Relaxed structures: P3121 AlPO4(0001) on I-42d CuBS2(103)

4 cells of AlPO4(0001) on 2 of CuBS2(103), with [2-1-10] along [010]; the film is strained by +2.9% and +1.7% in the plane and −1.6% along its normal. The learned potential PET-MAD placed the film on the substrate, for up to three pairs of terminations. DFT then relaxed up to 6 Å on each side of the interface, with the rest of the substrate held and the rest of the film rigid, and the same atoms of each slab alone.

The interface (24 Al, 28 B, 28 Cu, 96 O, 24 P and 56 S atoms), relaxed in r2SCAN+rVV10:
256
Lattice="4.9743 0 0 0 17.4331 0 0 0 53.76" pbc="T T F"
S 1.217 3.011 6.972
S 3.704 11.728 6.972
S 0.95 0.048 7.775
S 3.437 8.765 7.775
B 0.415 1.846 7.983
B 2.902 10.563 7.983
Cu 2.372 3.895 8.697
S 3.719 5.816 8.684
Cu 4.859 12.611 8.697
S 1.231 14.533 8.684
B 2.723 7.382 8.802
B 0.236 16.099 8.802
S 4.021 2.274 9.216
S 1.534 10.991 9.216
Cu 2.428 0.672 9.458
Cu 4.916 9.389 9.458
S 1.145 7.501 9.693
S 3.632 16.218 9.693
B 4.961 5.953 10.166
B 2.474 14.669 10.166
S 1.003 4.37 10.465
S 3.49 13.086 10.465
B 4.944 2.75 10.829
B 2.457 11.467 10.829
S 1.23 1.325 11.261
S 3.717 10.041 11.261
Cu 2.493 8.133 11.392
Cu 0.006 16.85 11.392
S 3.993 6.484 11.774
S 1.506 15.2 11.774
Cu 2.47 4.859 12.094
Cu 4.957 13.575 12.094
S 3.721 2.995 12.293
S 1.234 11.712 12.293
B 2.487 1.565 12.729
B 0 10.282 12.729
S 0.981 8.635 13.051
S 3.468 17.352 13.051
B 0 6.988 13.372
B 2.487 15.705 13.372
S 1.244 5.566 13.83
S 3.731 14.283 13.83
Cu 0 3.695 14.015
Cu 2.487 12.411 14.015
S 1.507 2.048 14.337
S 3.994 10.764 14.337
Cu 0 0.401 14.658
Cu 2.487 9.117 14.658
S 3.731 7.245 14.844
S 1.244 15.962 14.844
B 2.487 5.824 15.301
B 0 14.54 15.301
S 3.468 4.177 15.622
S 0.981 12.893 15.622
B 2.487 2.53 15.944
B 0 11.246 15.944
S 3.731 1.108 16.401
S 1.244 9.825 16.401
Cu 0 7.953 16.587
Cu 2.487 16.669 16.587
S 1.507 6.306 16.908
S 3.994 15.022 16.908
Cu 0 4.659 17.23
Cu 2.487 13.375 17.23
S 1.244 2.787 17.415
S 3.731 11.504 17.415
B 0 1.365 17.872
B 2.487 10.082 17.872
S 3.468 8.435 18.194
S 0.981 17.151 18.194
B 2.487 6.788 18.515
B 0 15.505 18.515
S 3.731 5.366 18.973
S 1.244 14.083 18.973
Cu 2.487 3.494 19.158
Cu 0 12.211 19.158
S 4.025 1.859 19.5
S 1.49 10.56 19.491
Cu 2.501 0.214 19.814
Cu 4.956 8.927 19.816
S 1.23 7.053 19.994
S 3.744 15.767 19.997
B 4.955 5.623 20.425
B 2.479 14.335 20.405
S 1.025 4.013 20.785
S 3.447 12.686 20.756
B 0.063 2.363 21.103
B 2.445 11.043 21.118
S 1.32 0.923 21.597
S 3.698 9.611 21.557
Cu 2.398 7.787 21.799
Cu 4.965 16.514 21.789
S 3.965 6.14 22.024
S 1.54 14.868 22.005
Cu 4.935 13.184 22.417
S 3.821 2.646 22.578
Cu 2.41 4.511 22.556
S 1.163 11.315 22.621
B 2.616 1.21 23.059
B 4.886 9.854 23.079
B 2.919 15.261 23.187
B 0.298 6.548 23.282
S 0.967 8.259 23.485
S 3.581 16.961 23.52
Cu 0.444 3.35 23.96
Cu 2.817 12.05 23.974
S 3.772 14.025 24.15
S 1.146 5.384 24.318
S 1.821 1.743 24.682
S 3.701 10.098 24.676
Cu 2.442 8.244 25.232
Cu 4.149 16.559 25.593
Al 3.099 2.567 26.382
O 3.057 6.788 26.405
O 3.067 4.266 26.53
Al 3.81 11.338 26.58
O 1.097 8.78 26.71
O 2.912 15.449 26.681
O 0.67 17.218 26.732
O 4.779 2.187 26.798
O 3.243 12.924 26.809
O 0.532 11.259 27.046
P 3.325 5.618 27.276
P 0.593 1.046 27.495
P 3.379 14.308 27.522
P 1.138 9.95 27.601
O 2.131 1.639 27.794
O 4.785 5.649 27.769
O 2.726 10.348 27.868
O 4.857 14.491 27.902
O 2.463 5.513 28.563
O 2.558 14.14 28.822
O 4.908 0.909 28.873
O 0.378 9.708 28.931
Al 0.838 5.563 29.151
Al 3.223 1.185 29.297
Al 0.894 14.249 29.273
Al 3.648 9.819 29.394
O 2.586 17.162 29.943
O 0.247 4.137 30.01
O 2.758 8.479 30.008
O 0.24 12.808 30.007
O 3.336 2.506 30.408
O 0.882 6.851 30.373
O 3.393 11.162 30.452
O 0.81 15.491 30.511
P 4.26 3.564 31.045
P 1.767 7.901 31.039
P 4.259 12.273 31.06
P 1.712 16.583 31.067
O 0.827 0.272 31.6
O 3.314 4.631 31.6
O 0.827 8.989 31.6
O 3.314 13.347 31.6
O 0.133 2.961 32.18
O 2.62 7.319 32.18
O 0.133 11.677 32.18
O 2.62 16.035 32.18
Al 0.766 1.488 32.85
Al 3.254 5.846 32.85
Al 0.766 10.204 32.85
Al 3.254 14.563 32.85
O 2.365 1.675 33.502
O 4.852 6.033 33.502
O 2.365 10.391 33.502
O 4.852 14.75 33.502
O 4.687 0.955 34.132
O 2.2 5.313 34.132
O 4.687 9.672 34.132
O 2.2 14.03 34.132
P 3.262 1.184 34.641
P 0.775 5.542 34.641
P 3.262 9.9 34.641
P 0.775 14.259 34.641
O 0.27 4.213 35.193
O 2.757 8.571 35.193
O 0.27 12.929 35.193
O 2.757 17.288 35.193
O 3.241 2.252 35.734
O 0.754 6.61 35.734
O 3.241 10.969 35.734
O 0.754 15.327 35.734
Al 4.221 3.515 36.422
Al 1.733 7.873 36.422
Al 4.221 12.232 36.422
Al 1.733 16.59 36.422
O 0.754 0.436 37.087
O 3.242 4.794 37.087
O 0.754 9.152 37.087
O 3.242 13.511 37.087
O 0.222 2.809 37.685
O 2.709 7.167 37.685
O 0.222 11.525 37.685
O 2.709 15.884 37.685
P 0.765 1.478 38.204
P 3.252 5.837 38.204
P 0.765 10.195 38.204
P 3.252 14.553 38.204
O 2.197 1.673 38.703
O 4.684 6.032 38.703
O 2.197 10.39 38.703
O 4.684 14.748 38.703
O 4.861 0.974 39.35
O 2.374 5.332 39.35
O 4.861 9.691 39.35
O 2.374 14.049 39.35
Al 3.258 1.179 39.996
Al 0.771 5.538 39.996
Al 3.258 9.896 39.996
Al 0.771 14.254 39.996
O 0.169 4.057 40.681
O 2.656 8.415 40.681
O 0.169 12.774 40.681
O 2.656 17.132 40.681
O 3.317 2.424 41.216
O 0.829 6.782 41.216
O 3.317 11.141 41.216
O 0.829 15.499 41.216
P 4.271 3.469 41.794
P 1.798 7.816 41.797
P 4.271 12.185 41.794
P 1.798 16.532 41.797
O 3.46 4.573 42.449
O 3.46 13.29 42.449
O 0.964 0.183 42.486
O 0.964 8.899 42.486
O 0.201 2.825 42.838
O 2.727 7.184 42.82
O 0.201 11.542 42.838
O 2.727 15.9 42.82
Al 0.805 1.464 43.671
Al 3.321 5.789 43.68
Al 0.805 10.18 43.671
Al 3.321 14.505 43.68
O 4.911 6.39 44.308
O 4.911 15.107 44.308
O 2.383 1.829 44.371
O 2.383 10.546 44.371
O 4.583 0.52 44.824
O 4.583 9.237 44.824
O 2.148 5.283 44.855
O 2.148 13.999 44.855
P 0.711 5.322 45.393
Al 0.557 7.78 45.423
O 2.222 8.332 45.363
P 0.711 14.039 45.393
Al 0.557 16.497 45.423
O 2.222 17.049 45.363
P 3.05 0.948 45.458
O 4.939 4.069 45.454
P 3.05 9.664 45.458
O 4.939 12.785 45.454
O 0.651 6.391 46.531
O 0.651 15.108 46.531
O 3.292 1.462 46.793
O 3.292 10.178 46.793

The strained slab of P3121 AlPO4(0001) alone (24 Al, 96 O and 24 P atoms), relaxed in r2SCAN+rVV10:
144
Lattice="4.9743 0 0 0 17.4331 0 0 0 34.56" pbc="T T F"
O 0.766 1.202 6.907
O 0.766 9.918 6.907
O 3.129 4.971 7.178
O 3.129 13.688 7.179
P 0.55 1.71 8.245
P 0.549 10.427 8.245
Al 3.038 3.59 8.288
P 3.201 6.04 8.315
O 2.464 7.299 8.269
Al 3.038 12.306 8.289
P 3.201 14.757 8.315
O 2.464 16.017 8.27
O 4.705 3.048 8.359
O 4.704 11.765 8.36
O 4.643 6.072 8.842
O 4.643 14.789 8.842
O 2.096 2.13 8.867
O 2.096 10.847 8.867
O 4.872 0.834 9.344
O 4.871 9.55 9.344
O 2.428 4.978 9.409
O 2.428 13.695 9.41
Al 3.289 1.199 10.034
Al 0.838 5.589 10.027
Al 3.289 9.916 10.034
Al 0.838 14.306 10.027
O 0.258 4.2 10.903
O 2.707 8.557 10.885
O 0.258 12.917 10.903
O 2.707 17.274 10.884
O 3.439 2.504 11.191
O 0.956 6.831 11.231
O 3.438 11.221 11.192
O 0.956 15.548 11.231
P 4.271 3.576 11.901
P 1.769 7.923 11.905
P 4.271 12.293 11.901
P 1.769 16.64 11.905
O 0.815 0.269 12.454
O 3.302 4.627 12.454
O 0.815 8.986 12.454
O 3.302 13.344 12.454
O 0.121 2.957 13.034
O 2.609 7.316 13.034
O 0.121 11.674 13.034
O 2.609 16.032 13.034
Al 0.755 1.485 13.704
Al 3.242 5.843 13.704
Al 0.755 10.201 13.704
Al 3.242 14.56 13.704
O 2.353 1.671 14.356
O 4.841 6.03 14.356
O 2.353 10.388 14.356
O 4.841 14.746 14.356
O 4.675 0.952 14.986
O 2.188 5.31 14.986
O 4.675 9.668 14.986
O 2.188 14.027 14.986
P 3.25 1.181 15.495
P 0.763 5.539 15.495
P 3.25 9.897 15.495
P 0.763 14.255 15.495
O 0.258 4.21 16.047
O 2.746 8.568 16.047
O 0.258 12.926 16.047
O 2.746 17.284 16.047
O 3.229 2.249 16.588
O 0.742 6.607 16.588
O 3.229 10.966 16.588
O 0.742 15.324 16.588
Al 4.209 3.512 17.276
Al 1.722 7.87 17.276
Al 4.209 12.228 17.276
Al 1.722 16.587 17.276
O 0.743 0.432 17.941
O 3.23 4.791 17.941
O 0.743 9.149 17.941
O 3.23 13.507 17.941
O 0.21 2.805 18.539
O 2.697 7.164 18.539
O 0.21 11.522 18.539
O 2.697 15.88 18.539
P 0.753 1.475 19.058
P 3.24 5.833 19.058
P 0.753 10.192 19.058
P 3.24 14.55 19.058
O 2.186 1.67 19.557
O 4.673 6.028 19.557
O 2.186 10.387 19.557
O 4.673 14.745 19.557
O 4.849 0.971 20.204
O 2.362 5.329 20.204
O 4.849 9.687 20.204
O 2.362 14.046 20.204
Al 3.247 1.176 20.851
Al 0.76 5.535 20.851
Al 3.247 9.893 20.851
Al 0.76 14.251 20.851
O 0.157 4.054 21.535
O 2.644 8.412 21.535
O 0.157 12.771 21.535
O 2.644 17.129 21.535
O 3.305 2.421 22.07
O 0.818 6.779 22.07
O 3.305 11.138 22.07
O 0.818 15.496 22.07
P 4.259 3.466 22.648
P 4.259 12.182 22.648
P 1.786 7.812 22.651
P 1.786 16.529 22.651
O 0.952 0.179 23.34
O 3.448 4.57 23.303
O 0.952 8.896 23.34
O 3.448 13.287 23.303
O 0.189 2.822 23.692
O 2.716 7.18 23.674
O 0.189 11.539 23.692
O 2.716 15.897 23.674
Al 0.793 1.46 24.525
Al 3.309 5.786 24.534
Al 0.793 10.177 24.525
Al 3.309 14.502 24.534
O 2.371 1.826 25.225
O 4.9 6.387 25.162
O 2.371 10.543 25.225
O 4.9 15.104 25.162
O 4.571 0.517 25.678
O 2.137 5.279 25.709
O 4.571 9.234 25.678
O 2.137 13.996 25.709
P 0.699 5.319 26.248
O 2.211 8.329 26.217
P 0.699 14.035 26.248
O 2.211 17.045 26.217
P 3.038 0.945 26.312
O 4.928 4.066 26.308
Al 0.546 7.777 26.277
P 3.038 9.661 26.312
O 4.928 12.782 26.308
Al 0.546 16.494 26.277
O 0.64 6.388 27.385
O 0.64 15.105 27.385
O 3.281 1.459 27.647
O 3.281 10.175 27.647

The interface (24 Al, 28 B, 28 Cu, 96 O, 24 P and 56 S atoms), relaxed in r2SCAN+rVV10:
256
Lattice="4.9743 0 0 0 17.4331 0 0 0 53.76" pbc="T T F"
S 4.238 2.292 7.308
S 1.751 11.009 7.308
Cu 2.61 3.634 7.551
Cu 0.122 12.35 7.551
S 1.152 7.346 7.691
S 3.639 16.063 7.691
Cu 2.885 0.681 8.066
Cu 0.398 9.398 8.066
S 0.986 4.412 8.687
B 0.377 6.157 8.748
S 3.473 13.129 8.687
B 2.864 14.873 8.748
B 4.932 2.713 9.014
B 2.445 11.429 9.014
S 1.232 1.282 9.475
Cu 2.366 8.104 9.507
S 3.719 9.999 9.475
Cu 4.853 16.821 9.507
S 4.014 6.516 10.015
S 1.527 15.232 10.015
Cu 2.5 4.856 10.307
Cu 0.013 13.572 10.307
S 3.738 2.974 10.534
S 1.251 11.691 10.534
B 2.47 1.548 10.959
B 4.957 10.265 10.959
S 0.994 8.628 11.28
S 3.481 17.345 11.28
B 4.972 7.001 11.64
B 2.485 15.717 11.64
S 1.248 5.566 12.071
S 3.735 14.282 12.071
Cu 0.002 3.692 12.266
Cu 2.489 12.409 12.266
S 1.507 2.048 12.58
S 3.994 10.764 12.58
Cu 0 0.401 12.902
Cu 2.487 9.117 12.902
S 3.731 7.245 13.087
S 1.244 15.962 13.087
B 2.487 5.824 13.544
B 0 14.54 13.544
S 3.468 4.177 13.866
S 0.981 12.893 13.866
B 2.487 2.53 14.187
B 0 11.246 14.187
S 3.731 1.108 14.645
S 1.244 9.825 14.645
Cu 0 7.953 14.83
Cu 2.487 16.669 14.83
S 1.507 6.306 15.152
S 3.994 15.022 15.152
Cu 0 4.659 15.473
Cu 2.487 13.375 15.473
S 1.244 2.787 15.659
S 3.731 11.504 15.659
B 0 1.365 16.116
B 2.487 10.082 16.116
S 3.468 8.435 16.437
S 0.981 17.151 16.437
B 2.487 6.788 16.759
B 0 15.505 16.759
S 3.731 5.366 17.216
S 1.244 14.083 17.216
Cu 2.487 3.494 17.402
Cu 0 12.211 17.402
S 3.994 1.847 17.723
S 1.507 10.564 17.723
Cu 2.487 0.2 18.044
Cu 0 8.917 18.044
S 1.244 7.045 18.23
S 3.731 15.762 18.23
B 0 5.623 18.687
B 2.487 14.34 18.687
S 0.981 3.976 19.009
S 3.468 12.693 19.009
B 0.025 2.317 19.343
B 2.459 11.053 19.333
S 3.689 9.621 19.741
S 1.287 0.914 19.805
Cu 2.478 7.758 19.957
Cu 0.039 16.47 19.959
S 3.969 6.106 20.315
S 1.519 14.819 20.288
Cu 2.46 4.428 20.646
Cu 4.969 13.201 20.626
S 3.789 2.583 20.837
S 1.176 11.299 20.784
B 4.865 9.908 21.235
B 2.574 1.149 21.297
S 0.936 8.275 21.515
S 3.522 16.9 21.572
B 0.012 6.683 21.868
B 2.516 15.289 21.901
S 3.671 13.759 22.347
S 1.177 5.18 22.375
Cu 0.108 3.234 22.577
Cu 2.244 12.044 22.642
S 3.791 10.364 22.765
S 1.67 1.62 22.895
Cu 0.184 17.192 23.064
Cu 2.314 8.745 23.206
B 0.258 13.788 23.339
B 2.685 5.304 23.398
S 3.643 6.92 23.375
S 1.335 15.339 23.421
S 3.542 3.98 24.237
S 0.813 12.371 24.341
B 2.781 2.154 24.511
B 4.631 10.73 24.492
S 4.326 1.132 24.623
S 0.952 9.322 24.889
O 3.539 10.832 25.436
Al 4.609 7.67 25.521
O 2.041 2.195 25.733
O 0.354 6.157 25.997
O 0.294 16.002 26.226
Al 4.612 0.102 26.531
O 3.537 8.595 26.572
P 3.398 10.122 26.849
O 0.869 13.575 26.856
O 2.935 0.21 27.08
P 2.249 1.569 27.146
P 0.259 14.831 27.31
O 0.147 4.023 27.428
P 0.017 5.529 27.401
O 0.737 1.325 27.548
O 3.531 5.96 27.621
O 2.11 10.355 27.613
O 4.515 10.707 27.651
O 3.737 14.749 27.677
O 3.031 2.435 28.119
O 0.898 6.325 28.397
O 1.004 15.502 28.507
Al 4.788 2.481 28.773
Al 0.809 10.738 28.793
Al 2.661 15.213 28.944
Al 2.557 6.483 28.965
O 0.93 12.249 29.639
O 3.273 7.93 29.672
O 3.279 16.639 29.701
O 0.763 3.518 29.782
O 4.901 1.029 29.951
O 0.198 9.565 29.998
O 2.663 5.203 30.116
O 2.697 13.98 30.159
P 1.751 4.149 30.74
P 4.263 8.539 30.694
P 1.795 12.907 30.726
P 4.245 17.276 30.689
O 2.719 3.108 31.263
O 0.232 7.466 31.263
O 2.719 11.824 31.263
O 0.232 16.183 31.263
O 3.413 0.419 31.843
O 0.926 4.778 31.843
O 3.413 9.136 31.843
O 0.926 13.494 31.843
Al 2.78 1.892 32.513
Al 0.292 6.25 32.513
Al 2.78 10.609 32.513
Al 0.292 14.967 32.513
O 1.181 1.705 33.165
O 3.668 6.064 33.165
O 1.181 10.422 33.165
O 3.668 14.78 33.165
O 3.834 2.425 33.795
O 1.347 6.783 33.795
O 3.834 11.142 33.795
O 1.347 15.5 33.795
P 0.284 2.196 34.304
P 2.772 6.555 34.304
P 0.284 10.913 34.304
P 2.772 15.271 34.304
O 0.789 3.526 34.856
O 3.276 7.884 34.856
O 0.789 12.242 34.856
O 3.276 16.601 34.856
O 0.305 1.128 35.398
O 2.793 5.486 35.398
O 0.305 9.845 35.398
O 2.793 14.203 35.398
Al 1.813 4.223 36.085
Al 4.3 8.582 36.085
Al 1.813 12.94 36.085
Al 4.3 17.298 36.085
O 2.792 2.945 36.75
O 0.305 7.303 36.75
O 2.792 11.661 36.75
O 0.305 16.019 36.75
O 3.324 0.571 37.348
O 0.837 4.93 37.348
O 3.324 9.288 37.348
O 0.837 13.646 37.348
P 2.781 1.902 37.867
P 0.294 6.26 37.867
P 2.781 10.618 37.867
P 0.294 14.977 37.867
O 1.349 1.707 38.366
O 3.836 6.065 38.366
O 1.349 10.423 38.366
O 3.836 14.782 38.366
O 3.66 2.406 39.013
O 1.172 6.764 39.013
O 3.66 11.123 39.013
O 1.172 15.481 39.013
Al 0.288 2.201 39.66
Al 2.775 6.559 39.66
Al 0.288 10.917 39.66
Al 2.775 15.276 39.66
O 0.89 3.681 40.344
O 3.377 8.04 40.344
O 0.89 12.398 40.344
O 3.377 16.756 40.344
O 0.23 0.956 40.879
O 2.717 5.314 40.879
O 0.23 9.672 40.879
O 2.717 14.031 40.879
P 1.748 4.281 41.461
P 4.25 8.628 41.458
P 1.748 12.998 41.461
P 4.25 17.344 41.458
O 2.582 3.197 42.149
O 0.087 7.524 42.113
O 2.582 11.914 42.149
O 0.087 16.24 42.113
O 3.346 0.555 42.502
O 0.819 4.913 42.483
O 3.346 9.271 42.502
O 0.819 13.63 42.483
Al 2.741 1.917 43.334
Al 0.225 6.308 43.343
Al 2.741 10.633 43.334
Al 0.225 15.024 43.343
O 1.163 1.551 44.034
O 3.609 5.707 43.971
O 1.163 10.267 44.034
O 3.609 14.423 43.971
O 3.938 2.86 44.487
O 1.398 6.814 44.518
O 3.938 11.576 44.487
O 1.398 15.531 44.518
O 1.324 3.765 45.026
O 1.324 12.481 45.026
P 0.497 2.432 45.121
Al 2.989 4.316 45.086
P 2.835 6.775 45.057
O 3.581 8.028 45.117
P 0.497 11.149 45.121
Al 2.989 13.033 45.086
P 2.835 15.491 45.057
O 3.581 16.744 45.117
O 2.895 5.705 46.194
O 2.895 14.422 46.194
O 0.254 1.918 46.456
O 0.254 10.635 46.456
